Relaxed structures: Pnna BiTaO4(010) on I-42d AgInSe2(101)

3 cells of BiTaO4(010) on 2 of AgInSe2(101), with [10-1] along [11-1]; the film is strained by −0.3% and −2.7% in the plane and +1.0% along its normal. The learned potential PET-MAD placed the film on the substrate, for up to three pairs of terminations. DFT then relaxed up to 6 Å on each side of the interface, with the rest of the substrate held and the rest of the film rigid, and the same atoms of each slab alone.

The interface (20 Ag, 24 Bi, 20 In, 96 O, 40 Se and 24 Ta atoms), relaxed in r2SCAN+rVV10:
224
Lattice="-3.0641 6.639 0 -9.1924 -6.639 0 0 0 64" pbc="T T F"
Se -10.577 -1.464 6.955
Se -4.449 -1.464 6.955
Se -7.699 -3.959 7.867
Se -4.635 2.68 7.867
In -9.591 0.447 8.243
In -3.463 0.447 8.243
In -6.147 -2.094 8.767
In -3.083 4.545 8.767
Se -7.48 0.036 9.616
Se -1.351 0.036 9.616
Ag -8.964 -4.461 10.099
Ag -5.9 2.178 10.099
Se -10.789 -2.676 10.851
Se -4.661 -2.676 10.851
Ag -9.208 -0.668 11.494
Ag -3.079 -0.668 11.494
Se -7.66 -5.259 12.251
Se -4.596 1.38 12.251
In -6.128 -3.261 12.902
In -3.064 3.378 12.902
Se -7.628 -1.247 13.581
Se -4.564 5.392 13.581
In -9.192 -5.873 14.261
In -6.128 0.766 14.261
Se -7.66 2.764 14.912
Se -1.532 2.764 14.912
Ag -9.192 -1.846 15.62
Ag -3.064 -1.846 15.62
Se -10.757 0.167 16.299
Se -4.629 0.167 16.299
Ag -9.192 2.18 16.979
Ag -3.064 2.18 16.979
Se -7.66 -2.43 17.687
Se -4.596 4.209 17.687
In -6.128 -0.432 18.338
In -3.064 6.207 18.338
Se -7.628 1.581 19.018
Se -1.5 1.581 19.018
In -9.192 -3.045 19.697
In -6.128 3.594 19.697
Se -10.725 -1.046 20.348
Se -4.596 -1.046 20.348
Ag -9.192 0.982 21.056
Ag -3.064 0.982 21.056
Se -7.693 -3.644 21.736
Se -4.629 2.995 21.736
Ag -6.128 -1.63 22.416
Ag -3.064 5.009 22.416
Se -7.66 0.398 23.124
Se -1.532 0.398 23.124
In -9.192 -4.243 23.775
In -6.128 2.396 23.775
Se -10.692 -2.229 24.454
Se -4.564 -2.229 24.454
In -9.192 -0.216 25.134
In -3.064 -0.216 25.134
Se -7.66 -4.857 25.785
Se -4.596 1.782 25.785
Ag -6.128 -2.828 26.493
Ag -3.064 3.811 26.493
Se -7.693 -0.815 27.172
Se -1.565 -0.815 27.172
Ag -9.192 -5.441 27.852
Ag -6.128 1.198 27.852
Se -7.546 3.328 28.419
Se -1.572 3.19 28.57
In -9.218 -1.474 29.181
In -2.987 -1.373 29.284
Se -10.465 0.73 29.798
Se -4.637 0.535 29.904
In -5.922 -3.843 30.468
In -3.111 2.556 30.604
Se -4.448 4.697 31.244
Ag -9.418 -6.096 31.28
Se -7.775 -2.129 31.287
Ag -6.633 0.169 31.605
Se -7.449 2.442 32.453
Se -2.053 1.578 32.693
Ag -9.312 -3.407 32.948
Ag -5.97 4.328 33.518
Bi -6.525 -3.581 34.462
Bi -4.672 0.948 34.455
Bi -2.612 5.476 34.513
O -10.329 -2.705 34.931
O -3.267 -0.65 34.978
O -4.029 4.026 35.042
O -8.12 -4.86 35.058
O -6.066 -0.469 35.089
O -8.414 1.44 35.161
O -0.759 0.059 36.109
O -3.354 1.585 36.128
O -5.852 2.279 36.069
O -5.306 -2.85 36.182
O -7.879 -2.145 36.216
O -10.52 -0.599 36.221
Ta -9.665 -2.381 36.715
Ta -2.55 -0.196 36.722
Ta -7.609 1.982 36.766
Ta -8.184 -5.54 36.874
Ta -6.125 -1.197 36.865
Ta -4.098 3.254 36.854
O -9.437 -4.155 37.44
O -2.48 3.948 37.428
O -5.308 4.684 37.427
O -4.497 -0.479 37.474
O -7.272 0.266 37.53
O -9.638 1.773 37.522
O -9.545 -1.592 38.569
O -2.387 0.622 38.552
O -4.59 2.488 38.629
O -7.493 2.819 38.606
O -6.605 -1.929 38.68
O -11.752 0.289 38.652
Bi -6.415 -3.725 39.8
Bi -11.522 -1.512 39.8
Bi -8.094 -0.562 39.787
Bi -4.372 0.701 39.8
Bi -0.945 1.651 39.787
Bi -6.052 3.864 39.787
O -4.97 -2.691 40.967
O -7.838 -2.309 40.971
O -10.077 -0.478 40.967
O -0.688 -0.096 40.971
O -2.928 1.735 40.967
O -5.795 2.117 40.971
O -7.521 -4.636 42.093
O -10.12 -3.586 42.079
O -2.97 -1.373 42.079
O -5.478 -0.21 42.093
O -8.077 0.84 42.079
O -3.435 4.216 42.093
Ta -8.462 -3.005 42.73
Ta -1.313 -0.792 42.73
Ta -6.42 1.421 42.73
Ta -4.89 -1.9 42.791
Ta -9.997 0.313 42.791
Ta -2.847 2.526 42.791
O -6.549 -2.463 43.448
O -9.071 -1.325 43.431
O -11.656 -0.25 43.448
O -1.921 0.888 43.431
O -4.507 1.963 43.448
O -7.028 3.101 43.431
O -8.54 -3.794 44.557
O -4.263 -1.207 44.553
O -6.497 0.632 44.557
O -9.37 1.006 44.553
O -2.22 3.219 44.553
O -4.455 5.058 44.557
Bi -9.989 -4.83 45.719
Bi -6.558 -3.885 45.737
Bi -7.946 -0.404 45.719
Bi -4.516 0.541 45.737
Bi -5.903 4.022 45.719
Bi -2.473 4.967 45.737
O -8.006 -4.916 46.903
O -10.243 -3.085 46.905
O -3.093 -0.872 46.905
O -5.963 -0.49 46.903
O -8.2 1.341 46.905
O -3.921 3.936 46.903
O -5.444 -2.968 48.024
O -7.958 -1.815 48.017
O -10.551 -0.755 48.024
O -0.809 0.398 48.017
O -3.402 1.458 48.024
O -5.915 2.611 48.017
Ta -8.088 -5.71 48.725
Ta -9.62 -2.392 48.669
Ta -6.045 -1.285 48.725
Ta -2.47 -0.179 48.669
Ta -7.577 2.034 48.669
Ta -4.003 3.141 48.725
O -9.015 -4.072 49.372
O -4.382 -0.713 49.375
O -6.972 0.353 49.372
O -9.489 1.5 49.375
O -2.339 3.713 49.375
O -4.929 4.779 49.372
O -6.668 -1.977 50.49
O -9.542 -1.598 50.493
O -11.775 0.236 50.49
O -2.393 0.615 50.493
O -4.626 2.449 50.49
O -7.5 2.828 50.493
Bi -6.415 -3.725 51.671
Bi -11.522 -1.512 51.671
Bi -8.094 -0.562 51.658
Bi -4.372 0.701 51.671
Bi -0.945 1.651 51.658
Bi -6.052 3.864 51.658
O -7.869 -2.338 52.789
O -0.719 -0.125 52.789
O -5.826 2.088 52.789
O -4.961 -2.755 52.902
O -10.068 -0.542 52.902
O -2.918 1.671 52.902
O -7.564 -4.658 53.856
O -10.189 -3.522 53.934
O -3.039 -1.309 53.934
O -5.521 -0.232 53.856
O -8.146 0.904 53.934
O -3.479 4.194 53.856
Ta -8.481 -3.083 54.547
Ta -1.331 -0.87 54.547
Ta -6.438 1.343 54.547
Ta -4.966 -1.848 54.7
Ta -10.073 0.365 54.7
Ta -2.923 2.578 54.7
O -6.633 -2.421 55.262
O -9.003 -1.327 55.269
O -11.74 -0.208 55.262
O -1.853 0.886 55.269
O -4.59 2.005 55.262
O -6.96 3.099 55.269
O -8.654 -3.897 56.3
O -6.611 0.529 56.3
O -4.569 4.955 56.3
O -4.329 -1.367 56.472
O -9.436 0.846 56.472
O -2.286 3.059 56.472
Bi -8.098 -0.633 57.048
Bi -0.948 1.58 57.048
Bi -6.055 3.793 57.048

The strained slab of Pnna BiTaO4(010) alone (24 Bi, 96 O and 24 Ta atoms), relaxed in r2SCAN+rVV10:
144
Lattice="-3.0641 6.639 0 -9.1924 -6.639 0 0 0 35.84" pbc="T T F"
Bi -6.692 -3.442 6.678
Bi -4.649 0.984 6.679
Bi -2.607 5.41 6.679
O -10.396 -2.789 7.126
O -3.246 -0.576 7.126
O -8.353 1.636 7.126
O -8.107 -4.836 7.234
O -6.064 -0.41 7.234
O -4.021 4.016 7.234
O -5.373 -2.812 8.327
O -7.873 -2.166 8.262
O -10.479 -0.599 8.328
O -0.724 0.047 8.262
O -3.33 1.614 8.327
O -5.831 2.26 8.262
Ta -9.681 -2.408 8.842
Ta -2.532 -0.196 8.842
Ta -7.639 2.017 8.842
Ta -8.18 -5.568 9.027
Ta -6.137 -1.142 9.026
Ta -4.094 3.284 9.026
O -9.4 -4.153 9.602
O -4.508 -0.456 9.609
O -7.357 0.273 9.602
O -9.615 1.757 9.609
O -2.466 3.97 9.609
O -5.315 4.699 9.602
O -9.541 -1.584 10.697
O -2.391 0.629 10.697
O -7.498 2.842 10.697
O -6.627 -1.918 10.803
O -11.733 0.295 10.803
O -4.584 2.508 10.803
Bi -6.425 -3.719 11.937
Bi -11.531 -1.506 11.937
Bi -8.104 -0.556 11.924
Bi -4.382 0.707 11.937
Bi -0.955 1.657 11.924
Bi -6.062 3.87 11.924
O -4.98 -2.685 13.104
O -7.848 -2.303 13.108
O -10.087 -0.472 13.104
O -0.698 -0.09 13.108
O -2.938 1.741 13.104
O -5.805 2.123 13.108
O -7.531 -4.63 14.23
O -10.13 -3.58 14.216
O -2.98 -1.367 14.216
O -5.488 -0.204 14.23
O -8.087 0.846 14.216
O -3.445 4.222 14.23
Ta -8.472 -2.999 14.867
Ta -4.9 -1.894 14.929
Ta -1.323 -0.786 14.867
Ta -10.007 0.319 14.929
Ta -6.429 1.427 14.867
Ta -2.857 2.532 14.929
O -6.559 -2.458 15.586
O -9.081 -1.319 15.568
O -11.666 -0.245 15.586
O -1.931 0.894 15.568
O -4.516 1.968 15.586
O -7.038 3.107 15.568
O -8.55 -3.789 16.694
O -4.273 -1.201 16.69
O -6.507 0.637 16.694
O -9.38 1.012 16.69
O -2.23 3.225 16.69
O -4.465 5.064 16.694
Bi -9.999 -4.824 17.857
Bi -6.568 -3.879 17.875
Bi -7.956 -0.399 17.857
Bi -4.525 0.547 17.875
Bi -5.913 4.027 17.857
Bi -2.483 4.973 17.875
O -8.016 -4.91 19.04
O -10.253 -3.08 19.042
O -3.103 -0.867 19.042
O -5.973 -0.484 19.04
O -8.21 1.346 19.042
O -3.93 3.942 19.04
O -5.454 -2.963 20.161
O -7.968 -1.809 20.154
O -10.561 -0.75 20.161
O -0.818 0.404 20.154
O -3.411 1.463 20.161
O -5.925 2.617 20.154
Ta -9.63 -2.386 20.806
Ta -2.48 -0.173 20.806
Ta -7.587 2.04 20.806
Ta -8.098 -5.705 20.863
Ta -6.055 -1.279 20.863
Ta -4.013 3.147 20.863
O -9.024 -4.067 21.509
O -4.392 -0.707 21.512
O -6.982 0.359 21.509
O -9.499 1.506 21.512
O -2.349 3.719 21.512
O -4.939 4.785 21.509
O -6.678 -1.971 22.627
O -9.552 -1.592 22.63
O -11.785 0.242 22.627
O -2.403 0.621 22.63
O -4.635 2.455 22.627
O -7.51 2.834 22.63
Bi -6.425 -3.719 23.809
Bi -11.531 -1.506 23.809
Bi -8.104 -0.556 23.796
Bi -4.382 0.707 23.809
Bi -0.955 1.657 23.796
Bi -6.062 3.87 23.796
O -7.879 -2.332 24.927
O -0.729 -0.119 24.927
O -5.836 2.094 24.927
O -4.971 -2.749 25.039
O -10.077 -0.536 25.039
O -2.928 1.677 25.039
O -7.574 -4.652 25.993
O -5.531 -0.226 25.993
O -3.489 4.2 25.993
O -10.199 -3.516 26.071
O -3.049 -1.303 26.071
O -8.156 0.91 26.071
Ta -8.491 -3.077 26.684
Ta -1.341 -0.864 26.684
Ta -6.448 1.349 26.684
Ta -4.976 -1.842 26.838
Ta -10.083 0.371 26.838
Ta -2.933 2.584 26.838
O -6.643 -2.416 27.399
O -9.013 -1.321 27.406
O -11.75 -0.203 27.399
O -1.863 0.892 27.406
O -4.6 2.01 27.399
O -6.97 3.105 27.406
O -8.664 -3.891 28.438
O -6.621 0.535 28.438
O -4.578 4.961 28.438
O -4.338 -1.361 28.61
O -9.445 0.852 28.61
O -2.296 3.065 28.61
Bi -8.108 -0.627 29.185
Bi -0.958 1.586 29.185
Bi -6.065 3.799 29.185

The interface (20 Ag, 24 Bi, 20 In, 96 O, 40 Se and 24 Ta atoms), relaxed in r2SCAN+rVV10:
224
Lattice="-3.0641 6.639 0 -9.1924 -6.639 0 0 0 64" pbc="T T F"
Se -8.095 1.218 6.587
Se -1.967 1.218 6.587
Ag -6.25 -0.261 7.292
Ag -3.186 6.378 7.292
Ag -9.507 -4.095 8.014
Ag -6.442 2.544 8.014
Se -10.563 -1.578 8.357
Se -4.435 -1.578 8.357
In -9.094 0.571 8.855
In -2.965 0.571 8.855
Se -7.559 -4.095 9.681
Se -4.495 2.544 9.681
In -6.108 -2.016 10.318
In -3.044 4.623 10.318
Se -7.665 -0.053 10.96
Se -1.537 -0.053 10.96
Ag -9.192 -4.675 11.671
Ag -6.128 1.964 11.671
Se -10.757 -2.661 12.351
Se -4.629 -2.661 12.351
Ag -9.192 -0.648 13.031
Ag -3.064 -0.648 13.031
Se -7.66 -5.259 13.739
Se -4.596 1.38 13.739
In -6.128 -3.261 14.39
In -3.064 3.378 14.39
Se -7.628 -1.247 15.069
Se -4.564 5.392 15.069
In -9.192 -5.873 15.749
In -6.128 0.766 15.749
Se -7.66 2.764 16.399
Se -1.532 2.764 16.399
Ag -9.192 -1.846 17.108
Ag -3.064 -1.846 17.108
Se -10.757 0.167 17.788
Se -4.629 0.167 17.788
Ag -9.192 2.18 18.467
Ag -3.064 2.18 18.467
Se -7.66 -2.43 19.175
Se -4.596 4.209 19.175
In -6.128 -0.432 19.826
In -3.064 6.207 19.826
Se -7.628 1.581 20.506
Se -1.5 1.581 20.506
In -9.192 -3.045 21.185
In -6.128 3.594 21.185
Se -10.725 -1.046 21.836
Se -4.596 -1.046 21.836
Ag -9.192 0.982 22.544
Ag -3.064 0.982 22.544
Se -7.693 -3.644 23.224
Se -4.629 2.995 23.224
Ag -6.128 -1.63 23.904
Ag -3.064 5.009 23.904
Se -7.66 0.398 24.612
Se -1.532 0.398 24.612
In -9.192 -4.243 25.263
In -6.128 2.396 25.263
Se -10.692 -2.229 25.942
Se -4.564 -2.229 25.942
In -9.192 -0.216 26.622
In -3.064 -0.216 26.622
Se -7.66 -4.857 27.273
Se -4.596 1.782 27.273
Ag -6.092 -2.836 28.042
Ag -3.027 3.807 28.057
Se -7.702 -0.827 28.635
Se -1.597 -0.842 28.67
Ag -8.966 -5.703 29.424
Ag -5.921 0.973 29.415
Se -10.534 -3.546 29.962
Se -7.493 3.096 29.954
In -9.159 -1.402 30.719
In -3.059 -1.41 30.77
In -6.528 -3.968 31.349
In -3.45 2.72 31.345
Se -4.632 0.466 31.62
Se -10.757 0.422 31.652
Se -7.465 -1.976 32.556
Se -4.565 4.521 32.673
Bi -10.105 -1.582 34.858
Bi -2.89 0.575 34.906
Bi -7.981 2.83 34.901
O -11.489 -0.015 35.349
O -4.309 2.148 35.33
O -6.308 -2.243 35.368
O -8.664 -0.212 35.43
O -1.503 2.026 35.427
O -3.513 -2.416 35.457
O -6.271 -4.45 36.524
O -8.874 -2.874 36.458
O -1.733 -0.654 36.504
O -6.833 1.552 36.463
O -4.245 -0.034 36.553
O -2.199 4.418 36.551
Ta -5.014 1.788 37.049
Ta -7.076 -2.643 37.053
Ta -2.981 6.227 37.065
Ta -8.572 0.52 37.226
Ta -1.418 2.748 37.221
Ta -3.471 -1.693 37.258
O -9.388 -5.3 37.813
O -5.088 -2.401 37.837
O -7.343 -0.889 37.8
O -10.198 -0.161 37.822
O -3.043 2.039 37.806
O -5.299 3.533 37.814
O -7.216 -3.457 38.911
O -5.172 0.972 38.914
O -3.133 5.413 38.93
O -10.132 -3.12 39.01
O -2.989 -0.919 39.029
O -8.086 1.3 39.007
Bi -8.656 -4.484 40.137
Bi -6.613 -0.058 40.137
Bi -4.571 4.368 40.137
Bi -5.229 -3.534 40.15
Bi -10.336 -1.321 40.15
Bi -3.186 0.892 40.15
O -6.673 -4.568 41.317
O -8.913 -2.737 41.321
O -1.763 -0.524 41.321
O -4.63 -0.142 41.317
O -6.87 1.689 41.321
O -2.588 4.284 41.317
O -8.673 -5.886 42.429
O -4.123 -2.623 42.443
O -6.631 -1.46 42.429
O -9.23 -0.41 42.443
O -2.08 1.803 42.443
O -4.588 2.966 42.429
Ta -8.288 -2.041 43.08
Ta -4.711 -0.933 43.142
Ta -1.139 0.172 43.08
Ta -9.818 1.28 43.142
Ta -6.245 2.385 43.08
Ta -2.668 3.493 43.142
O -7.68 -3.721 43.782
O -10.201 -2.583 43.799
O -3.051 -0.37 43.799
O -5.637 0.705 43.782
O -8.158 1.843 43.799
O -3.594 5.131 43.782
O -5.338 -1.626 44.903
O -8.21 -1.252 44.907
O -10.445 0.587 44.903
O -1.061 0.961 44.907
O -3.295 2.8 44.903
O -6.168 3.174 44.907
Bi -8.804 -4.642 46.07
Bi -5.085 -3.374 46.088
Bi -10.192 -1.161 46.088
Bi -6.762 -0.216 46.07
Bi -3.043 1.052 46.088
Bi -4.719 4.21 46.07
O -3.638 -2.344 47.253
O -6.508 -1.961 47.255
O -8.744 -0.131 47.253
O -11.614 0.252 47.255
O -1.595 2.082 47.253
O -4.465 2.465 47.255
O -6.199 -4.291 48.374
O -8.792 -3.231 48.367
O -1.643 -1.018 48.367
O -4.157 0.135 48.374
O -6.75 1.195 48.367
O -2.114 4.561 48.374
Ta -7.131 -2.654 49.019
Ta -5.088 1.772 49.019
Ta -3.045 6.198 49.019
Ta -3.556 -1.549 49.076
Ta -8.662 0.664 49.076
Ta -1.513 2.877 49.076
O -5.219 -2.12 49.725
O -7.736 -0.973 49.722
O -10.326 0.093 49.725
O -0.586 1.24 49.722
O -3.176 2.306 49.725
O -5.693 3.452 49.722
O -7.208 -3.448 50.843
O -10.082 -3.069 50.84
O -2.933 -0.856 50.84
O -5.165 0.978 50.843
O -8.04 1.357 50.84
O -3.123 5.404 50.843
Bi -8.656 -4.484 52.009
Bi -5.229 -3.534 52.022
Bi -10.336 -1.321 52.022
Bi -6.613 -0.058 52.009
Bi -3.186 0.892 52.022
Bi -4.571 4.368 52.009
O -8.882 -2.708 53.14
O -1.732 -0.495 53.14
O -6.839 1.718 53.14
O -6.683 -4.504 53.252
O -4.64 -0.078 53.252
O -2.598 4.348 53.252
O -4.079 -2.601 54.206
O -9.186 -0.388 54.206
O -2.037 1.825 54.206
O -8.604 -5.95 54.284
O -6.561 -1.524 54.284
O -4.519 2.902 54.284
Ta -8.27 -1.963 54.897
Ta -1.12 0.25 54.897
Ta -6.227 2.463 54.897
Ta -4.635 -0.985 55.051
Ta -9.742 1.228 55.051
Ta -2.592 3.441 55.051
O -7.748 -3.719 55.619
O -10.118 -2.625 55.612
O -2.968 -0.412 55.612
O -5.705 0.707 55.619
O -8.075 1.801 55.612
O -3.662 5.133 55.619
O -8.097 -1.149 56.651
O -0.947 1.064 56.651
O -6.054 3.277 56.651
O -5.272 -1.467 56.823
O -10.379 0.746 56.823
O -3.229 2.959 56.823
Bi -8.653 -4.413 57.398
Bi -6.61 0.013 57.398
Bi -4.567 4.439 57.398
